Relaxed surfaces of ErCu2In (Fm-3m)

Miller indices refer to the conventional cell with roughly a = 6.5 Å. A slab's termination, or an adsorbate's site, needn't be the most stable one. Unless it was free, the lattice is the bulk crystal's, which may come from another functional.

A (110) slab (14 Cu, 7 Er and 7 In atoms), relaxed in PBEsol:
28
Lattice="4.5859 0 0 0 6.4854 0 0 0 29.0376" pbc="T T F"
Er 0 0 7.486
Cu 2.293 1.696 7.747
In 0 3.243 7.656
Cu 2.293 4.789 7.747
Cu 0 1.53 9.831
Cu 0 4.955 9.831
In 2.293 0 9.927
Er 2.293 3.243 9.991
Er 0 0 12.207
In 0 3.243 12.201
Cu 2.293 1.598 12.26
Cu 2.293 4.887 12.26
In 2.293 0 14.519
Cu 0 1.63 14.519
Er 2.293 3.243 14.519
Cu 0 4.856 14.519
Er 0 0 16.831
Cu 2.293 1.598 16.778
In 0 3.243 16.836
Cu 2.293 4.887 16.778
Er 2.293 3.243 19.046
In 2.293 0 19.111
Cu 0 1.53 19.207
Cu 0 4.955 19.207
Cu 2.293 1.696 21.291
Cu 2.293 4.789 21.291
In 0 3.243 21.382
Er 0 0 21.552

A (111) slab (8 Cu, 4 Er and 4 In atoms), relaxed in PBEsol with the first 6 atoms held:
16
Lattice="4.5859 0 0 -2.2929 3.9715 0 0 0 29.3213" pbc="T T F"
In 2.293 1.324 12.32
Cu 0 0 13.257
Er 0 2.648 14.193
Cu 2.293 1.324 15.129
In 0 0 16.065
Cu 0 2.648 17.001
Cu 0 0 7.844
Cu 2.293 1.324 8.506
In 0 2.648 8.563
Er 0 0 10.401
Cu 0 2.648 11.421
Er 2.293 1.324 17.955
Cu 0 0 18.888
In 0 2.648 19.827
Cu 2.293 1.324 20.802
Er 0 0 21.639

A (331) slab (28 Cu, 14 Er and 14 In atoms), relaxed in PBEsol:
56
Lattice="4.5859 0 0 0 19.9893 0 0 0 25.695" pbc="T T F"
Er 0 0.046 7.817
Cu 2.293 18.343 8.123
Cu 0 8.315 8.256
In 0 16.925 8.422
In 2.293 6.81 8.523
Cu 2.293 15.469 8.786
Cu 0 5.397 8.906
Er 0 13.741 8.948
Er 2.293 3.682 9.065
Cu 2.293 9.343 9.254
Cu 0 2.201 9.542
Cu 2.293 12.076 9.455
In 0 10.6 9.712
In 2.293 0.609 9.902
Cu 0 19.002 10.345
Er 0 7.501 10.683
Er 2.293 17.397 10.7
Cu 0 15.709 10.919
Cu 2.293 5.715 11.09
In 2.293 14.164 11.293
In 0 4.21 11.417
Cu 0 12.64 11.564
Cu 2.293 2.753 11.747
Er 2.293 10.973 11.936
Er 0 1.107 12.175
Cu 0 9.552 12.513
Cu 2.293 19.551 12.458
In 2.293 7.891 12.847
In 0 17.885 12.847
Cu 0 6.23 13.182
Cu 2.293 16.219 13.237
Er 0 14.674 13.52
Er 2.293 4.808 13.759
Cu 2.293 13.028 13.948
Cu 0 3.141 14.131
In 0 11.571 14.278
In 2.293 1.617 14.402
Cu 2.293 10.066 14.605
Cu 0 0.072 14.776
Er 0 8.28 15.012
Er 2.293 18.374 14.995
Cu 0 16.768 15.35
In 2.293 15.172 15.793
In 0 5.181 15.983
Cu 2.293 3.705 16.24
Cu 0 13.58 16.153
Cu 2.293 6.438 16.441
Er 2.293 12.099 16.63
Er 0 2.04 16.747
Cu 0 10.384 16.789
Cu 2.293 0.312 16.909
In 2.293 8.971 17.172
In 0 18.846 17.273
Cu 0 7.466 17.439
Cu 2.293 17.427 17.571
Er 0 15.735 17.878

A (100) slab (20 Cu, 10 Er and 10 In atoms), relaxed in PBEsol with the first 16 atoms held:
40
Lattice="6.4854 0 0 0 6.4854 0 0 0 29.8721" pbc="T T F"
In 0 0 12.504
Er 3.243 0 12.504
Er 0 3.243 12.504
In 3.243 3.243 12.504
Cu 1.621 1.621 14.125
Cu 4.864 1.621 14.125
Cu 1.621 4.864 14.125
Cu 4.864 4.864 14.125
Er 0 0 15.747
In 3.243 0 15.747
In 0 3.243 15.747
Er 3.243 3.243 15.747
Cu 1.621 1.621 17.368
Cu 4.864 1.621 17.368
Cu 1.621 4.864 17.368
Cu 4.864 4.864 17.368
Cu 1.996 1.996 7.69
Cu 4.49 1.996 7.69
Cu 1.996 4.49 7.69
Cu 4.49 4.49 7.69
Er 0 0 8.778
In 3.243 0 9.09
In 0 3.243 9.09
Er 3.243 3.243 9.629
Cu 1.397 1.397 10.73
Cu 5.088 1.397 10.73
Cu 1.397 5.088 10.73
Cu 5.088 5.088 10.73
In 0 0 18.993
Er 3.243 0 18.957
Er 0 3.243 18.957
In 3.243 3.243 18.993
Cu 1.626 1.626 20.64
Cu 4.859 1.626 20.64
Cu 1.626 4.859 20.64
Cu 4.859 4.859 20.64
In 3.243 0 22.191
In 0 3.243 22.191
Er 0 0 22.273
Er 3.243 3.243 22.284

A (211) slab (16 Cu, 8 Er and 8 In atoms), relaxed in PBEsol:
32
Lattice="4.5859 0 0 0 11.233 0 0 0 24.5468" pbc="T T F"
In 0 5.583 7.632
Er 0 11.096 7.692
Cu 0 2.85 7.852
Cu 0 8.335 7.97
Cu 2.293 4.239 8.102
In 2.293 1.686 8.773
Cu 2.293 9.921 8.759
Er 2.293 7.141 8.918
Cu 0 1.074 10.222
Er 0 3.889 10.275
In 0 9.381 10.384
Cu 0 6.671 10.483
Cu 2.293 2.712 11.449
Cu 2.293 8.286 11.48
Er 2.293 11.165 11.463
In 2.293 5.558 11.734
In 0 1.931 12.813
Cu 0 4.777 13.097
Er 0 7.556 13.083
Cu 0 10.435 13.066
Cu 2.293 0.818 14.064
In 2.293 9.341 14.162
Er 2.293 3.599 14.272
Cu 2.293 6.414 14.325
Er 0 0.348 15.629
In 0 5.803 15.774
Cu 0 8.801 15.788
Cu 0 3.249 16.445
Cu 2.293 10.387 16.577
Cu 2.293 4.639 16.695
In 2.293 1.905 16.914
Er 2.293 7.626 16.855
